Relaxed structures from a DFT study of Te on N's site at the prismatic stacking fault on (11-20) in GaN (P63mc)

They can include metastable forms and reference structures, such as a clean host or a free molecule. Learned potentials proposed many of the starting structures, and made any amorphous part.

A guest at one site (Ga120N119Te, charge +1), relaxed in r2SCAN:
240
Lattice="10.3685 0 0 0 11.0286 0 -2.5921 0 24.0629" pbc="T T T"
Ga -0.003 0.927 0.716
N 3.233 0.926 0.71
Ga 5.184 0.927 0.723
N 8.416 0.925 0.725
N 0.639 4.608 0.716
Ga 2.59 4.611 0.706
N 5.824 4.609 0.719
Ga 7.775 4.607 0.718
Ga -0.002 6.443 0.72
N 3.231 6.444 0.721
Ga 5.183 6.443 0.723
N 8.415 6.442 0.727
N 0.639 10.12 0.723
Ga 2.591 10.12 0.718
N 5.823 10.12 0.727
Ga 7.775 10.118 0.723
N 0.638 1.857 2.302
Ga 2.589 1.861 2.274
N 5.825 1.857 2.307
Ga 7.775 1.855 2.301
Ga -0.005 3.692 2.299
N 3.231 3.695 2.293
Ga 5.184 3.693 2.302
N 8.414 3.69 2.311
N 0.638 7.369 2.309
Ga 2.589 7.374 2.298
N 5.823 7.37 2.311
Ga 7.774 7.367 2.308
Ga -0.003 9.204 2.307
N 3.231 9.207 2.313
Ga 5.183 9.204 2.312
N 8.415 9.203 2.317
Ga -0.008 0.936 3.879
N 3.237 0.939 3.852
Ga 5.187 0.936 3.884
N 8.412 0.936 3.895
N 0.635 4.617 3.889
Ga 2.586 4.633 3.859
N 5.822 4.619 3.891
Ga 7.773 4.616 3.89
Ga -0.005 6.453 3.893
N 3.229 6.467 3.896
Ga 5.182 6.456 3.896
N 8.413 6.451 3.904
N 0.636 10.131 3.901
Ga 2.588 10.138 3.886
N 5.822 10.129 3.905
Ga 7.774 10.128 3.897
Ga 2.592 1.879 5.387
N 3.225 3.718 5.449
N 0.641 1.86 5.475
N 5.815 1.862 5.48
Ga 7.764 1.863 5.469
Ga -0.009 3.699 5.471
Ga 5.18 3.704 5.472
N 8.41 3.695 5.489
N 0.634 7.377 5.488
Ga 2.586 7.418 5.462
N 5.822 7.38 5.49
Ga 7.772 7.376 5.485
Ga -0.006 9.208 5.482
N 3.228 9.245 5.495
Ga 5.18 9.213 5.489
N 8.411 9.213 5.496
Ga -0.039 0.904 7.022
N 8.407 0.924 7.05
N 3.237 0.96 6.99
Ga 2.58 4.736 6.974
Ga 5.202 0.936 7.067
N 0.632 4.626 7.058
N 5.822 4.624 7.062
Ga 7.766 4.634 7.06
Ga -0.015 6.457 7.07
N 3.235 6.541 7.057
Ga 5.183 6.46 7.072
N 8.407 6.466 7.084
N 0.639 10.118 7.088
N 5.807 10.122 7.098
Ga 7.76 10.125 7.076
Ga 2.584 10.153 7.083
Ga 2.426 2.08 8.276
N 3.231 3.829 8.522
N 0.551 1.861 8.617
N 5.931 1.872 8.615
Ga 7.87 1.885 8.639
Ga 5.19 3.685 8.643
Ga -0.023 3.723 8.663
N 8.421 3.725 8.661
N 0.647 7.36 8.676
Ga 2.592 7.391 8.682
N 5.822 7.368 8.68
Ga 7.769 7.371 8.686
Ga 0 9.178 8.668
N 3.234 9.247 8.709
Ga 5.184 9.196 8.694
N 8.43 9.196 8.661
N 0.656 4.547 10.231
N 5.816 4.541 10.228
Ga 2.597 4.604 10.201
Ga 7.762 4.589 10.236
Ga -0.002 6.454 10.243
N 3.239 6.517 10.249
Ga 5.184 6.455 10.242
N 8.423 6.497 10.248
Ga 0.027 0.929 10.257
Ga 5.661 0.941 10.253
N 8.432 0.962 10.255
N 0.631 10.039 10.267
Ga 2.541 9.974 10.325
N 5.885 10.029 10.265
Ga 7.835 10.038 10.255
Te 3.287 1.64 10.517
N 8.423 4.518 12.083
Ga 0.001 4.564 12.089
N 3.229 4.552 12.095
Ga 5.172 4.573 12.091
Ga 2.584 6.428 12.11
Ga 7.777 6.433 12.103
N 0.642 6.48 12.096
N 5.835 6.476 12.092
Ga -0.039 10.012 12.13
N 3.235 9.971 12.146
N 8.421 9.983 12.103
Ga 5.206 10.088 12.118
N 0.534 0.878 12.199
N 5.952 0.906 12.179
Ga 7.879 0.873 12.175
Ga 2.397 0.679 12.574
Ga 7.758 3.649 13.648
Ga 5.197 1.822 13.685
N 8.415 1.831 13.721
Ga -0.036 1.857 13.737
Ga 2.592 3.633 13.655
N 0.645 3.66 13.656
N 5.81 3.658 13.652
Ga -0.014 7.329 13.671
N 3.24 7.287 13.69
Ga 5.182 7.334 13.662
N 8.413 7.318 13.674
Ga 2.587 9.072 13.732
Ga 7.753 9.132 13.679
N 0.647 9.153 13.692
N 5.811 9.166 13.679
N 3.24 1.797 13.833
N 8.407 4.563 15.244
N 0.638 0.899 15.294
N 5.815 0.9 15.281
Ga 7.759 0.885 15.294
Ga -0.01 4.581 15.259
N 3.223 4.55 15.258
Ga 5.172 4.579 15.258
N 0.632 6.411 15.259
Ga 2.582 6.375 15.281
N 5.817 6.413 15.254
Ga 7.765 6.394 15.267
Ga -0.013 10.094 15.278
N 3.221 10.073 15.278
Ga 5.175 10.095 15.277
N 8.406 10.08 15.251
Ga 2.587 0.883 15.408
N 0.633 3.658 16.842
N 5.82 3.662 16.842
Ga 7.772 3.657 16.847
N 3.227 7.323 16.848
Ga 5.18 7.332 16.849
N 8.41 7.331 16.84
Ga -0.012 1.825 16.879
N 3.238 1.828 16.928
Ga 5.187 1.826 16.875
N 8.409 1.819 16.86
Ga 2.587 3.657 16.864
Ga -0.007 7.332 16.851
N 0.633 9.169 16.853
Ga 2.584 9.154 16.875
N 5.819 9.17 16.851
Ga 7.771 9.166 16.854
N -1.956 4.583 18.429
Ga -0.005 4.585 18.436
N 3.229 4.584 18.44
Ga 5.181 4.585 18.437
N 0.636 6.419 18.437
Ga 2.588 6.416 18.448
N 5.821 6.42 18.436
Ga 7.772 6.418 18.438
N -1.956 10.094 18.434
Ga -0.006 10.094 18.446
N 3.229 10.092 18.446
Ga 5.182 10.095 18.445
N 0.636 0.901 18.454
Ga 2.586 0.898 18.492
N 5.824 0.901 18.452
Ga 7.773 0.902 18.453
N -1.954 1.833 20.028
Ga -0.005 1.833 20.035
Ga 5.184 1.832 20.036
N 0.638 3.667 20.021
Ga 2.59 3.668 20.032
N 5.822 3.668 20.023
Ga 7.774 3.669 20.023
N -1.955 7.345 20.019
Ga -0.003 7.344 20.025
N 3.231 7.344 20.026
Ga 5.182 7.344 20.026
N 0.638 9.179 20.029
Ga 2.59 9.177 20.038
N 5.822 9.18 20.029
Ga 7.774 9.18 20.028
N 3.233 1.835 20.052
N 0.639 0.913 21.615
Ga 2.59 0.915 21.63
N 5.824 0.913 21.619
Ga 7.774 0.915 21.616
N -1.954 4.596 21.605
Ga -0.002 4.596 21.606
N 3.232 4.596 21.612
Ga 5.183 4.595 21.61
N 0.639 6.43 21.612
Ga 2.591 6.43 21.616
N 5.823 6.43 21.614
Ga 7.774 6.431 21.611
N -1.954 10.108 21.61
Ga -0.002 10.107 21.613
N 3.231 10.108 21.617
Ga 5.183 10.107 21.615
N -1.953 1.845 23.196
Ga -0.002 1.845 23.19
N 3.233 1.846 23.206
Ga 5.183 1.843 23.2
N 0.64 3.679 23.192
Ga 2.591 3.68 23.198
N 5.823 3.678 23.199
Ga 7.774 3.68 23.194
N -1.953 7.358 23.195
Ga -0.002 7.358 23.194
N 3.232 7.358 23.199
Ga 5.183 7.356 23.198
N 0.639 9.192 23.201
Ga 2.591 9.192 23.204
N 5.824 9.192 23.204
Ga 7.775 9.193 23.199

A guest at one site (Ga120N119Te, charge +1), relaxed in r2SCAN:
240
Lattice="10.3685 0 0 0 11.0286 0 -2.5921 0 24.0629" pbc="T T T"
Ga -0.005 0.918 0.709
N 3.23 0.916 0.708
Ga 5.181 0.918 0.713
N 8.413 0.918 0.717
N 0.636 4.6 0.709
Ga 2.587 4.601 0.681
N 5.824 4.6 0.714
Ga 7.773 4.599 0.707
Ga -0.005 6.435 0.71
N 3.23 6.434 0.706
Ga 5.182 6.435 0.713
N 8.413 6.434 0.72
N 0.637 10.112 0.719
Ga 2.588 10.112 0.704
N 5.822 10.112 0.722
Ga 7.773 10.111 0.716
N 0.634 1.839 2.303
Ga 2.586 1.837 2.283
N 5.82 1.836 2.309
Ga 7.771 1.837 2.298
Ga -0.01 3.672 2.282
N 3.235 3.665 2.25
Ga 5.185 3.671 2.288
N 8.41 3.673 2.297
N 0.635 7.353 2.305
Ga 2.586 7.36 2.28
N 5.82 7.354 2.308
Ga 7.772 7.353 2.302
Ga -0.006 9.189 2.298
N 3.228 9.193 2.295
Ga 5.181 9.191 2.302
N 8.412 9.189 2.309
Ga 2.588 4.592 3.794
Ga -0.009 0.913 3.88
N 3.225 0.927 3.88
Ga 5.175 0.915 3.889
N 8.407 0.918 3.894
N 0.637 4.59 3.877
N 5.815 4.59 3.886
Ga 7.763 4.594 3.872
Ga -0.01 6.427 3.882
N 3.225 6.426 3.866
Ga 5.18 6.428 3.883
N 8.409 6.428 3.899
N 0.632 10.108 3.895
Ga 2.584 10.125 3.865
N 5.82 10.11 3.898
Ga 7.77 10.11 3.889
Ga -0.03 3.645 5.433
N 3.224 3.679 5.391
Ga 2.586 7.397 5.415
N 3.238 9.192 5.435
N 0.637 1.823 5.488
Ga 2.585 1.826 5.471
N 5.798 1.829 5.501
Ga 7.753 1.827 5.475
Ga 5.192 3.675 5.477
N 8.41 3.656 5.455
N 0.635 7.347 5.478
N 5.815 7.342 5.484
Ga 7.763 7.358 5.475
Ga -0.016 9.181 5.472
Ga 5.187 9.181 5.477
N 8.404 9.189 5.486
Ga 2.424 4.797 6.723
N 3.224 0.818 7.026
Ga -0.034 0.863 7.032
N 0.539 4.605 7.033
N 5.93 4.606 7.029
Ga 7.869 4.632 7.022
N 3.223 6.51 7.021
Ga 2.585 10.021 7.035
Ga 5.188 0.88 7.081
N 8.408 0.896 7.05
Ga 5.189 6.413 7.067
Ga -0.035 6.467 7.076
N 8.407 6.478 7.09
N 0.634 10.069 7.082
N 5.812 10.073 7.089
Ga 7.759 10.093 7.078
Ga 2.428 1.392 8.671
N 5.938 1.743 8.674
N 0.55 1.755 8.673
Ga 7.875 1.777 8.684
Ga 0.018 3.646 8.687
Ga 5.745 3.645 8.689
Te 3.309 3.651 8.692
N 8.414 3.675 8.676
N 0.643 7.332 8.679
Ga 2.585 7.344 8.685
N 5.808 7.321 8.676
Ga 7.754 7.372 8.698
Ga -0.008 9.162 8.693
N 3.229 9.161 8.665
Ga 5.174 9.152 8.69
N 8.416 9.192 8.679
N 3.252 0.811 10.25
Ga 5.203 0.886 10.232
Ga -0.021 0.881 10.284
N 8.432 0.94 10.274
N 0.527 4.569 10.297
N 5.957 4.581 10.305
Ga 7.893 4.622 10.299
Ga -0.022 6.511 10.278
Ga 5.182 6.458 10.269
N 8.425 6.544 10.279
N 3.224 6.591 10.332
N 0.654 10.002 10.272
Ga 2.602 9.953 10.307
N 5.835 10.008 10.262
Ga 7.775 10.06 10.266
Ga 2.397 4.771 10.585
Ga 2.594 0.887 12.109
Ga 7.765 0.921 12.116
N 0.657 0.957 12.106
N 5.821 0.966 12.089
Ga 5.209 4.617 12.138
N 0.669 6.532 12.12
N 5.82 6.527 12.119
Ga 7.755 6.492 12.132
N 3.244 10.006 12.147
N 8.424 10.043 12.113
Ga -0.004 10.073 12.13
Ga 5.187 10.077 12.12
Ga -0.036 4.637 12.186
N 8.423 4.594 12.159
Ga 2.619 6.612 12.211
N 3.261 4.672 12.255
N 3.229 1.843 13.649
Ga 5.175 1.86 13.648
N 8.418 1.841 13.659
Ga -0.004 1.86 13.653
N 0.645 3.687 13.687
Ga 2.588 3.674 13.717
N 5.824 3.685 13.681
Ga 7.765 3.663 13.682
Ga -0.011 7.388 13.693
Ga 5.192 7.395 13.7
N 8.419 7.364 13.692
N 0.643 9.205 13.699
Ga 2.584 9.208 13.735
N 5.836 9.212 13.692
Ga 7.774 9.186 13.684
N 3.255 7.409 13.777
N 5.818 0.945 15.246
N 0.634 0.943 15.25
Ga 2.583 0.935 15.268
Ga 7.768 0.923 15.262
Ga -0.01 4.61 15.283
N 3.229 4.596 15.298
Ga 5.176 4.613 15.277
N 8.411 4.593 15.265
N 0.634 6.443 15.266
Ga 2.584 6.425 15.31
N 5.824 6.444 15.269
Ga 7.771 6.426 15.277
Ga -0.011 10.141 15.279
N 3.232 10.141 15.292
Ga 5.181 10.142 15.276
N 8.411 10.121 15.265
N 8.413 1.845 16.841
Ga -0.005 1.851 16.848
N 3.23 1.851 16.848
Ga 5.182 1.853 16.846
N 8.414 7.361 16.849
N 0.638 9.202 16.848
N 5.822 9.203 16.847
N 0.637 3.684 16.853
Ga 2.588 3.682 16.877
N 5.823 3.686 16.85
Ga 7.772 3.68 16.857
Ga -0.004 7.367 16.857
N 3.23 7.367 16.871
Ga 5.182 7.366 16.859
Ga 2.59 9.202 16.868
Ga 7.773 9.197 16.853
N 0.638 0.926 18.429
Ga 2.59 0.926 18.438
N 5.822 0.927 18.429
Ga 7.773 0.924 18.433
N -1.954 4.605 18.436
Ga -0.004 4.606 18.44
Ga 5.183 4.606 18.441
N 0.638 6.441 18.436
N 5.823 6.441 18.439
Ga 7.774 6.44 18.44
N -1.954 10.118 18.436
Ga -0.003 10.12 18.439
N 3.232 10.121 18.447
Ga 5.183 10.12 18.44
N 3.232 4.608 18.45
Ga 2.59 6.441 18.453
N -1.954 1.845 20.018
Ga -0.002 1.845 20.017
N 3.231 1.847 20.022
Ga 5.183 1.845 20.02
N 0.639 3.679 20.016
Ga 2.59 3.681 20.029
N 5.824 3.68 20.021
Ga 7.774 3.68 20.02
N -1.953 7.362 20.022
Ga -0.003 7.362 20.022
N 3.232 7.364 20.032
Ga 5.183 7.361 20.026
N 0.639 9.196 20.02
Ga 2.591 9.197 20.029
N 5.824 9.196 20.022
Ga 7.774 9.196 20.022
N 0.639 0.921 21.601
Ga 2.591 0.923 21.607
N 5.823 0.922 21.605
Ga 7.774 0.923 21.603
N -1.954 4.603 21.604
Ga -0.003 4.602 21.596
N 3.232 4.603 21.611
Ga 5.183 4.601 21.606
N 0.639 6.436 21.604
Ga 2.591 6.437 21.612
N 5.823 6.436 21.61
Ga 7.774 6.437 21.606
N -1.953 10.117 21.608
Ga -0.002 10.116 21.604
N 3.232 10.118 21.614
Ga 5.183 10.116 21.608
N -1.954 1.843 23.192
Ga -0.002 1.841 23.183
N 3.23 1.843 23.196
Ga 5.182 1.841 23.19
N 0.64 3.675 23.175
Ga 2.591 3.678 23.189
N 5.823 3.676 23.191
Ga 7.772 3.677 23.184
N -1.954 7.359 23.193
Ga -0.003 7.359 23.183
N 3.231 7.359 23.198
Ga 5.182 7.357 23.193
N 0.639 9.192 23.188
Ga 2.59 9.193 23.194
N 5.822 9.192 23.196
Ga 7.773 9.193 23.19

A guest at one site (Ga120N119Te, charge +1), relaxed in r2SCAN:
240
Lattice="10.3685 0 0 0 11.0286 0 -2.5921 0 24.0629" pbc="T T T"
Ga -0.01 0.92 0.691
N 3.236 0.914 0.656
Ga 5.185 0.92 0.698
N 8.41 0.921 0.706
N 0.635 4.601 0.71
Ga 2.586 4.609 0.686
N 5.82 4.603 0.713
Ga 7.772 4.601 0.708
Ga -0.006 6.437 0.707
N 3.228 6.442 0.706
Ga 5.181 6.439 0.711
N 8.412 6.436 0.718
N 0.634 10.115 0.713
Ga 2.587 10.114 0.695
N 5.82 10.113 0.719
Ga 7.771 10.112 0.708
Ga 2.589 1.843 2.197
N 0.637 1.841 2.285
N 5.816 1.842 2.296
Ga 7.764 1.843 2.281
Ga -0.009 3.678 2.289
N 3.225 3.679 2.275
Ga 5.18 3.68 2.291
N 8.409 3.677 2.306
N 0.632 7.36 2.303
Ga 2.584 7.378 2.275
N 5.82 7.362 2.306
Ga 7.77 7.36 2.297
Ga -0.008 9.193 2.292
N 3.225 9.208 2.296
Ga 5.175 9.196 2.301
N 8.408 9.196 2.306
Ga -0.031 0.899 3.843
N 3.226 0.932 3.79
Ga 2.586 4.656 3.82
N 3.238 6.451 3.849
Ga 5.193 0.93 3.888
N 8.409 0.906 3.864
N 0.635 4.603 3.882
N 5.816 4.598 3.889
Ga 7.763 4.607 3.881
Ga -0.016 6.436 3.88
Ga 5.187 6.437 3.886
N 8.404 6.439 3.894
N 0.638 10.106 3.899
Ga 2.587 10.109 3.888
N 5.798 10.111 3.912
Ga 7.753 10.105 3.888
Ga 2.43 2.05 5.121
N 0.54 1.866 5.442
N 5.93 1.867 5.443
Ga 7.873 1.874 5.44
N 3.223 3.771 5.428
Ga -0.031 3.73 5.484
Ga 5.192 3.678 5.479
N 8.408 3.725 5.496
N 0.634 7.327 5.492
Ga 2.588 7.277 5.454
N 5.811 7.332 5.501
Ga 7.761 7.338 5.491
N 3.225 9.105 5.456
Ga -0.03 9.155 5.451
Ga 5.192 9.175 5.503
N 8.409 9.172 5.466
Ga 0.024 0.911 7.093
Ga 5.719 0.906 7.092
N 8.414 0.932 7.096
Te 3.272 0.958 7.123
N 0.634 4.586 7.094
Ga 2.58 4.599 7.086
N 5.797 4.574 7.095
Ga 7.749 4.618 7.09
Ga -0.013 6.426 7.092
N 3.216 6.433 7.099
Ga 5.169 6.416 7.094
N 8.404 6.448 7.097
Ga 2.429 9.709 7.088
N 0.537 10.034 7.097
N 5.932 10.031 7.096
Ga 7.875 10.055 7.093
N 0.552 1.869 8.749
N 5.937 1.869 8.746
Ga -0.032 3.718 8.708
Ga 5.193 3.665 8.716
N 8.416 3.729 8.688
N 3.238 3.782 8.749
N 0.644 7.326 8.695
Ga 2.588 7.304 8.742
N 5.822 7.334 8.687
Ga 7.763 7.354 8.708
Ga -0.028 9.139 8.749
N 3.235 9.119 8.729
Ga 5.192 9.163 8.695
N 8.42 9.174 8.722
Ga 7.868 1.893 8.756
Ga 2.42 2.098 9.119
N 5.813 10.063 10.25
Ga -0.029 0.91 10.306
Ga 5.209 0.953 10.275
N 8.425 0.956 10.289
N 0.663 4.549 10.268
N 5.832 4.549 10.268
Ga 7.768 4.596 10.272
Ga 2.602 4.675 10.31
Ga -0.008 6.453 10.276
N 3.26 6.531 10.319
Ga 5.197 6.46 10.276
N 8.425 6.496 10.268
N 0.659 10.05 10.264
Ga 2.596 10.092 10.272
Ga 7.758 10.087 10.27
N 3.254 1.012 10.384
Ga 7.776 0.916 12.139
N 0.654 0.952 12.131
N 5.84 0.963 12.12
N 8.432 4.539 12.107
Ga 0.003 4.581 12.123
N 3.247 4.557 12.138
Ga 5.188 4.589 12.126
N 0.652 6.493 12.115
N 5.844 6.494 12.116
Ga 7.782 6.45 12.125
N 3.243 10.023 12.115
N 8.426 10.035 12.107
Ga 0 10.074 12.128
Ga 5.182 10.088 12.118
Ga 2.594 0.891 12.2
Ga 2.592 6.471 12.161
N 3.243 1.835 13.71
N 8.423 1.832 13.678
Ga -0.005 1.853 13.674
Ga 5.185 1.856 13.672
N 0.646 3.675 13.673
Ga 2.589 3.655 13.676
N 5.832 3.678 13.674
Ga 7.774 3.655 13.662
N 8.423 7.346 13.681
Ga -0.006 7.366 13.676
N 3.245 7.352 13.706
Ga 5.187 7.371 13.673
N 0.647 9.186 13.683
Ga 2.588 9.163 13.684
N 5.83 9.194 13.675
Ga 7.771 9.166 13.67
N 0.637 0.923 15.258
Ga 2.586 0.907 15.288
N 5.823 0.924 15.257
Ga 7.771 0.905 15.267
Ga -0.006 4.603 15.262
N 3.23 4.586 15.262
Ga 5.179 4.605 15.264
N 8.414 4.585 15.25
N 0.638 6.434 15.257
Ga 2.587 6.415 15.28
N 5.823 6.437 15.257
Ga 7.771 6.416 15.266
Ga -0.007 10.12 15.266
N 3.229 10.104 15.26
Ga 5.179 10.122 15.264
N 8.413 10.101 15.252
Ga -0.003 1.841 16.844
Ga 5.184 1.842 16.846
N 8.415 1.837 16.84
N 0.639 3.676 16.839
N 5.823 3.677 16.841
Ga 7.775 3.672 16.842
N 8.415 7.35 16.84
Ga -0.002 7.354 16.844
N 3.232 7.351 16.849
Ga 5.183 7.355 16.846
N 0.639 9.189 16.84
Ga 2.591 9.185 16.849
N 5.823 9.191 16.84
Ga 7.774 9.185 16.843
N 3.233 1.838 16.854
Ga 2.591 3.672 16.85
N 0.64 0.917 18.424
Ga 2.591 0.916 18.436
N 5.824 0.918 18.429
Ga 7.774 0.916 18.428
N -1.953 4.597 18.425
Ga -0.002 4.598 18.426
N 3.232 4.598 18.432
Ga 5.183 4.598 18.43
N 0.639 6.433 18.428
Ga 2.591 6.432 18.436
N 5.824 6.433 18.431
Ga 7.775 6.432 18.43
N -1.953 10.11 18.427
Ga -0.002 10.111 18.428
N 3.232 10.11 18.432
Ga 5.183 10.111 18.43
N -1.953 1.842 20.01
Ga -0.002 1.841 20.003
N 3.233 1.842 20.017
Ga 5.183 1.841 20.013
N 0.639 3.676 20.009
Ga 2.591 3.677 20.016
N 5.823 3.676 20.016
Ga 7.774 3.677 20.011
N -1.953 7.355 20.014
Ga -0.002 7.355 20.011
N 3.232 7.356 20.019
Ga 5.183 7.355 20.016
N 0.64 9.189 20.012
Ga 2.591 9.19 20.017
N 5.823 9.19 20.016
Ga 7.775 9.19 20.013
N 0.64 0.917 21.583
Ga 2.591 0.92 21.597
N 5.823 0.919 21.599
Ga 7.773 0.92 21.592
N -1.954 4.6 21.598
Ga -0.002 4.601 21.589
N 3.231 4.601 21.602
Ga 5.182 4.6 21.599
N 0.639 6.434 21.598
Ga 2.591 6.435 21.602
N 5.823 6.434 21.604
Ga 7.774 6.435 21.598
N -1.954 10.113 21.601
Ga -0.002 10.112 21.593
N 3.231 10.113 21.605
Ga 5.182 10.112 21.6
Ga -0.004 1.846 23.149
N -1.955 1.845 23.179
N 3.232 1.845 23.185
Ga 5.181 1.844 23.178
N 0.638 3.68 23.177
Ga 2.59 3.68 23.183
N 5.821 3.679 23.19
Ga 7.772 3.681 23.18
N -1.955 7.357 23.189
Ga -0.003 7.357 23.176
N 3.23 7.357 23.192
Ga 5.181 7.356 23.187
N 0.638 9.19 23.183
Ga 2.59 9.192 23.187
N 5.821 9.191 23.191
Ga 7.772 9.192 23.182

A guest at one site (Ga120N119Te, charge +1), relaxed in r2SCAN:
240
Lattice="10.3685 0 0 0 11.0286 0 -2.5921 0 24.0629" pbc="T T T"
Ga 2.589 4.596 0.606
Ga -0.007 0.919 0.701
N 3.225 0.932 0.704
Ga 5.176 0.922 0.71
N 8.409 0.921 0.714
N 0.638 4.596 0.694
N 5.816 4.596 0.705
Ga 7.765 4.597 0.691
Ga -0.009 6.433 0.699
N 3.226 6.431 0.684
Ga 5.181 6.434 0.701
N 8.41 6.431 0.715
N 0.633 10.114 0.712
Ga 2.585 10.13 0.684
N 5.821 10.116 0.715
Ga 7.771 10.114 0.706
N 3.226 3.683 2.199
Ga 2.587 7.405 2.231
N 0.639 1.83 2.308
Ga 2.587 1.83 2.297
N 5.799 1.836 2.321
Ga 7.754 1.828 2.297
Ga -0.03 3.651 2.252
Ga 5.194 3.683 2.297
N 8.41 3.657 2.273
N 0.636 7.356 2.293
N 5.816 7.35 2.3
Ga 7.764 7.359 2.291
Ga -0.016 9.189 2.289
N 3.239 9.2 2.256
Ga 5.188 9.189 2.294
N 8.405 9.191 2.302
Ga 2.428 4.8 3.529
N 5.932 4.62 3.849
Ga 7.875 4.625 3.848
N 3.224 6.517 3.838
N 3.225 0.821 3.861
Ga -0.03 0.878 3.859
Ga 5.192 0.897 3.911
N 8.41 0.893 3.872
N 0.54 4.619 3.851
Ga 5.192 6.429 3.889
Ga -0.03 6.483 3.895
N 8.409 6.476 3.904
Ga 2.588 10.021 3.862
N 0.635 10.079 3.9
N 5.812 10.084 3.908
Ga 7.762 10.087 3.899
Ga 2.431 1.407 5.502
N 0.54 1.76 5.506
N 5.932 1.756 5.506
Ga 7.876 1.766 5.505
Ga 0.026 3.669 5.507
Te 3.283 3.684 5.515
Ga 5.732 3.667 5.506
N 8.412 3.676 5.508
N 0.636 7.339 5.507
Ga 2.585 7.336 5.507
N 5.797 7.327 5.508
Ga 7.753 7.359 5.506
Ga -0.009 9.182 5.505
N 3.218 9.172 5.506
Ga 5.173 9.172 5.506
N 8.405 9.193 5.507
N 3.224 0.824 7.144
Ga -0.032 0.865 7.145
Ga 5.19 0.885 7.094
N 8.41 0.898 7.137
Ga 5.189 6.419 7.12
Ga -0.034 6.474 7.112
N 8.408 6.484 7.108
Ga 2.585 10.027 7.144
N 0.634 10.069 7.112
N 5.812 10.076 7.104
Ga 7.759 10.095 7.108
N 0.538 4.612 7.164
N 5.932 4.614 7.164
Ga 7.873 4.636 7.161
N 3.224 6.527 7.176
Ga 2.422 4.819 7.49
N 0.649 1.823 8.69
Ga 2.588 1.845 8.711
N 5.809 1.831 8.678
Ga 7.754 1.845 8.716
Ga 5.195 3.664 8.72
N 8.419 3.66 8.73
N 0.648 7.348 8.712
N 5.827 7.345 8.706
Ga 7.765 7.376 8.728
Ga -0.014 9.168 8.728
N 3.251 9.204 8.747
Ga 5.19 9.17 8.724
N 8.416 9.194 8.701
Ga -0.03 3.629 8.766
N 3.236 3.683 8.804
Ga 2.589 7.421 8.793
Ga 0.001 0.933 10.268
Ga 5.183 0.939 10.262
N 3.245 0.989 10.27
N 8.428 0.979 10.261
N 0.659 4.527 10.287
N 5.835 4.536 10.278
Ga 7.771 4.576 10.284
Ga 0.002 6.441 10.273
Ga 5.186 6.446 10.274
N 3.244 6.475 10.293
N 8.432 6.48 10.261
N 0.653 10.059 10.264
Ga 2.593 10.12 10.284
N 5.841 10.064 10.263
Ga 7.78 10.1 10.267
Ga 2.598 4.548 10.377
Ga 7.779 0.941 12.114
N 0.655 0.983 12.105
Ga 2.596 0.95 12.125
N 5.839 0.987 12.102
N 8.429 4.546 12.118
Ga -0.002 4.588 12.136
Ga 5.199 4.591 12.136
N 0.655 6.494 12.112
Ga 2.596 6.468 12.142
N 5.844 6.497 12.111
Ga 7.783 6.456 12.118
Ga 0.003 10.102 12.118
N 3.249 10.071 12.117
Ga 5.19 10.106 12.116
N 8.432 10.06 12.106
N 3.26 4.562 12.172
N 3.241 1.843 13.68
N 8.424 1.839 13.67
Ga -0.003 1.861 13.661
Ga 5.184 1.863 13.661
N 0.648 3.683 13.68
Ga 2.589 3.661 13.696
N 5.836 3.683 13.683
Ga 7.776 3.66 13.669
Ga -0.002 7.381 13.663
N 3.243 7.368 13.686
Ga 5.186 7.382 13.663
N 8.425 7.357 13.671
N 0.649 9.202 13.671
Ga 2.592 9.187 13.668
N 5.833 9.204 13.67
Ga 7.775 9.179 13.659
N 0.639 0.931 15.247
N 5.823 0.932 15.249
N 0.639 6.447 15.247
N 5.823 6.448 15.25
N 8.415 10.109 15.248
Ga 2.588 0.913 15.263
Ga 7.772 0.912 15.256
Ga -0.005 4.615 15.26
N 3.233 4.6 15.269
Ga 5.181 4.615 15.264
N 8.415 4.596 15.252
Ga 2.589 6.431 15.265
Ga 7.772 6.428 15.256
Ga -0.005 10.128 15.256
N 3.232 10.112 15.255
Ga 5.181 10.129 15.257
Ga -0.001 1.847 16.835
N 3.232 1.844 16.84
Ga 5.184 1.848 16.838
N 8.416 1.842 16.834
N 0.64 3.682 16.832
Ga 2.591 3.679 16.848
N 5.825 3.683 16.838
Ga 7.775 3.678 16.837
Ga -0.001 7.364 16.834
N 3.233 7.36 16.841
Ga 5.184 7.363 16.839
N 8.416 7.358 16.834
N 0.64 9.198 16.833
Ga 2.592 9.194 16.841
N 5.824 9.198 16.835
Ga 7.775 9.193 16.836
N 0.64 0.923 18.42
Ga 2.591 0.922 18.425
N 5.824 0.924 18.424
Ga 7.775 0.922 18.421
N -1.953 4.602 18.421
Ga -0.002 4.604 18.413
N 3.233 4.603 18.429
Ga 5.184 4.603 18.423
N 0.64 6.438 18.418
Ga 2.592 6.438 18.425
N 5.824 6.439 18.424
Ga 7.775 6.437 18.421
N -1.953 10.115 18.423
Ga -0.001 10.118 18.419
N 3.232 10.116 18.427
Ga 5.183 10.117 18.424
N -1.953 1.844 20.01
Ga -0.001 1.843 20.002
N 3.231 1.844 20.014
Ga 5.183 1.843 20.009
N 0.641 3.677 19.991
Ga 2.592 3.679 20.007
N 5.823 3.678 20.008
Ga 7.773 3.679 20.001
N -1.953 7.36 20.008
Ga -0.002 7.361 19.999
N 3.232 7.36 20.012
Ga 5.183 7.359 20.008
N 0.64 9.194 20.004
Ga 2.591 9.195 20.009
N 5.823 9.194 20.011
Ga 7.774 9.195 20.006
N 0.638 0.919 21.59
Ga 2.59 0.921 21.595
N 5.822 0.92 21.599
Ga 7.773 0.92 21.591
N -1.955 4.603 21.589
Ga -0.004 4.604 21.559
N 3.233 4.603 21.595
Ga 5.182 4.602 21.588
N 0.638 6.438 21.585
Ga 2.591 6.438 21.592
N 5.822 6.437 21.599
Ga 7.773 6.438 21.589
N -1.955 10.114 21.598
Ga -0.003 10.115 21.584
N 3.231 10.115 21.601
Ga 5.182 10.113 21.595
N 0.644 3.669 23.128
N -1.957 1.842 23.185
Ga -0.005 1.84 23.167
N 3.229 1.84 23.191
Ga 5.18 1.839 23.18
Ga 2.594 3.675 23.169
N 5.818 3.676 23.178
Ga 7.767 3.676 23.163
N -1.957 7.357 23.184
Ga -0.005 7.364 23.159
N 3.229 7.358 23.186
Ga 5.181 7.356 23.181
N 0.637 9.197 23.176
Ga 2.589 9.195 23.182
N 5.82 9.192 23.189
Ga 7.771 9.193 23.178
